Relaxed surfaces of CuFe9Co2 (P4/mmm)

Miller indices refer to the conventional cell with roughly a = 2.9 Å, c = 17.3 Å. A slab's termination, or an adsorbate's site, needn't be the most stable one. Unless it was free, the lattice is the bulk crystal's, which may come from another functional.

A (001) slab (2 Co, 1 Cu and 9 Fe atoms, net moment 28.6 μB), relaxed in r2SCAN with the first 6 atoms held:
12
Lattice="2.8462 0 0 0 2.8462 0 0 0 29.8906" pbc="T T F"
Co 0 0 11.345
Fe 1.423 1.423 12.746
Fe 0 0 14.202
Fe 1.423 1.423 15.658
Co 0 0 17.058
Fe 1.423 1.423 18.457
Fe 1.423 1.423 7.11
Fe 0 0 8.469
Fe 1.423 1.423 9.957
Fe 0 0 19.915
Fe 1.423 1.423 21.358
Cu 0 0 22.816

A (110) slab (12 Co, 6 Cu and 54 Fe atoms, net moment 172.4 μB), relaxed in r2SCAN:
72
Lattice="4.0251 0 0 0 17.2377 0 0 0 24.2027" pbc="T T F"
Fe 0 1.518 7.024
Fe 2.013 2.916 7.029
Fe 2.013 8.619 7.045
Fe 2.013 14.322 7.029
Fe 0 15.72 7.024
Cu 2.013 0 7.092
Fe 0 4.383 7.084
Fe 0 7.151 7.126
Fe 0 10.087 7.126
Fe 0 12.855 7.084
Co 2.013 5.769 7.176
Co 2.013 11.469 7.176
Cu 0 0 9.049
Fe 2.013 1.506 9.034
Fe 0 2.889 9.046
Fe 0 14.349 9.046
Fe 2.013 15.732 9.034
Fe 2.013 4.349 9.084
Co 0 5.75 9.102
Fe 2.013 7.169 9.096
Fe 0 8.619 9.091
Fe 2.013 10.068 9.096
Co 0 11.488 9.102
Fe 2.013 12.888 9.084
Cu 2.013 0 11.038
Fe 0 1.469 11.097
Fe 2.013 2.872 11.085
Fe 0 4.336 11.103
Co 2.013 5.745 11.103
Fe 0 7.156 11.103
Fe 2.013 8.619 11.11
Fe 0 10.081 11.103
Co 2.013 11.493 11.103
Fe 0 12.901 11.103
Fe 2.013 14.366 11.085
Fe 0 15.769 11.097
Fe 2.013 1.469 13.106
Fe 0 2.872 13.117
Fe 2.013 4.336 13.1
Co 0 5.745 13.099
Fe 2.013 7.156 13.099
Fe 0 8.619 13.092
Fe 2.013 10.081 13.099
Co 0 11.493 13.099
Fe 2.013 12.901 13.1
Fe 0 14.366 13.117
Fe 2.013 15.769 13.106
Cu 0 0 13.165
Fe 0 4.349 15.119
Co 2.013 5.75 15.101
Fe 0 7.169 15.106
Fe 2.013 8.619 15.112
Fe 0 10.068 15.106
Co 2.013 11.488 15.101
Fe 0 12.888 15.119
Cu 2.013 0 15.154
Fe 0 1.506 15.168
Fe 2.013 2.889 15.157
Fe 2.013 14.349 15.157
Fe 0 15.732 15.168
Co 0 5.769 17.027
Co 0 11.469 17.027
Cu 0 0 17.111
Fe 2.013 4.383 17.119
Fe 2.013 7.151 17.077
Fe 2.013 10.087 17.077
Fe 2.013 12.855 17.119
Fe 2.013 1.518 17.178
Fe 0 2.916 17.173
Fe 0 8.619 17.157
Fe 0 14.322 17.173
Fe 2.013 15.72 17.178

A (106) slab (12 Co, 6 Cu and 54 Fe atoms, net moment 172.6 μB), relaxed in r2SCAN:
72
Lattice="2.8462 0 0 0 24.2644 0 0 0 24.3267" pbc="T T F"
Fe 0 8.097 6.979
Fe 1.423 10.095 7.006
Cu 0 12.223 7.047
Fe 1.423 14.37 7.07
Fe 0 16.384 7.068
Fe 0 0.128 7.189
Fe 1.423 6.057 7.166
Fe 1.423 18.425 7.153
Co 0 20.391 7.22
Fe 1.423 22.355 7.196
Fe 1.423 2.158 7.26
Co 0 4.117 7.294
Fe 1.423 8.254 8.945
Fe 1.423 12.381 9.032
Fe 0 14.369 9.05
Cu 0 10.343 9.063
Fe 1.423 16.392 9.108
Co 0 18.371 9.128
Fe 1.423 20.366 9.144
Fe 1.423 0.166 9.227
Co 0 2.152 9.238
Fe 1.423 4.157 9.218
Fe 0 6.218 9.171
Fe 0 22.405 9.189
Cu 0 8.294 11.013
Fe 1.423 10.335 11.09
Fe 0 12.334 11.056
Fe 1.423 14.366 11.103
Co 0 16.355 11.107
Fe 1.423 18.349 11.129
Co 0 0.148 11.232
Fe 1.423 2.146 11.235
Fe 1.423 6.226 11.211
Fe 0 20.382 11.18
Fe 1.423 22.418 11.228
Fe 0 4.201 11.255
Fe 1.423 8.25 13.116
Fe 0 10.275 13.071
Fe 1.423 12.33 13.092
Co 0 14.328 13.094
Fe 1.423 16.323 13.099
Fe 0 18.358 13.147
Fe 1.423 0.11 13.224
Fe 1.423 4.141 13.237
Fe 1.423 20.391 13.198
Co 0 22.385 13.219
Fe 0 2.142 13.271
Cu 0 6.182 13.314
Fe 1.423 10.319 15.109
Co 0 12.324 15.088
Fe 1.423 14.31 15.1
Fe 0 16.335 15.138
Fe 0 8.258 15.156
Fe 1.423 18.374 15.183
Co 0 20.37 15.199
Fe 1.423 22.349 15.219
Fe 0 0.107 15.277
Fe 1.423 2.096 15.295
Cu 0 4.133 15.264
Fe 1.423 6.222 15.382
Co 0 10.359 17.033
Fe 1.423 12.319 17.066
Fe 0 14.348 17.138
Fe 1.423 16.386 17.131
Co 0 18.35 17.107
Fe 1.423 8.419 17.161
Fe 1.423 20.316 17.174
Fe 1.423 0.106 17.257
Cu 0 2.253 17.279
Fe 1.423 4.381 17.321
Fe 0 6.379 17.348
Fe 0 22.356 17.259

A (111) slab (12 Co, 6 Cu and 54 Fe atoms, net moment 172.5 μB), relaxed in r2SCAN with the first 26 atoms held:
72
Lattice="4.0251 0 0 2.0125 17.3548 0 0 0 25.9613" pbc="T T F"
Fe 4.025 15.411 10.895
Cu 2.013 16.888 11.068
Fe 2.013 1.01 11.24
Fe 4.025 2.415 11.404
Fe 2.013 3.868 11.574
Co 4.025 5.257 11.736
Fe 2.013 6.648 11.899
Fe 4.025 8.094 12.067
Fe 2.013 9.54 12.236
Co 4.025 10.931 12.399
Fe 2.013 12.32 12.561
Fe 4.025 13.773 12.73
Fe 2.013 15.178 12.894
Cu 4.025 16.655 13.067
Fe 4.025 0.777 13.239
Fe 2.013 2.181 13.403
Fe 4.025 3.634 13.573
Co 2.013 5.023 13.735
Fe 4.025 6.414 13.898
Fe 2.013 7.861 14.066
Fe 4.025 9.307 14.235
Co 2.013 10.698 14.398
Fe 4.025 12.087 14.56
Fe 2.013 13.54 14.729
Fe 4.025 14.944 14.893
Cu 2.013 16.421 15.066
Cu 4.025 0.04 7.234
Fe 2.013 1.569 7.324
Fe 4.025 2.953 7.403
Fe 2.013 4.38 7.604
Co 4.025 5.742 7.838
Fe 2.013 7.116 7.938
Fe 4.025 8.574 8.029
Fe 2.013 10.017 8.273
Co 4.025 11.377 8.496
Fe 2.013 12.758 8.574
Fe 4.025 14.211 8.688
Fe 2.013 15.547 8.918
Cu 4.025 17.026 8.942
Fe 4.025 1.269 9.217
Fe 2.013 2.677 9.407
Fe 4.025 4.118 9.583
Co 2.013 5.502 9.749
Fe 4.025 6.904 9.904
Fe 2.013 8.333 10.064
Fe 4.025 9.763 10.235
Co 2.013 11.164 10.409
Fe 4.025 12.556 10.559
Fe 2.013 13.999 10.719
Fe 2.013 0.569 15.253
Fe 4.025 1.941 15.434
Fe 2.013 3.397 15.573
Co 4.025 4.787 15.726
Fe 2.013 6.19 15.899
Fe 4.025 7.621 16.072
Fe 2.013 9.051 16.226
Co 4.025 10.456 16.379
Fe 2.013 11.847 16.544
Fe 4.025 13.307 16.724
Fe 2.013 14.744 17.034
Cu 4.025 16.251 17.04
Fe 4.025 0.346 17.28
Fe 2.013 1.734 17.426
Fe 4.025 3.186 17.564
Co 2.013 4.573 17.641
Fe 4.025 5.934 17.862
Fe 2.013 7.384 18.1
Fe 4.025 8.84 18.199
Co 2.013 10.217 18.284
Fe 4.025 11.57 18.513
Fe 2.013 12.968 18.755
Fe 4.025 14.415 18.757
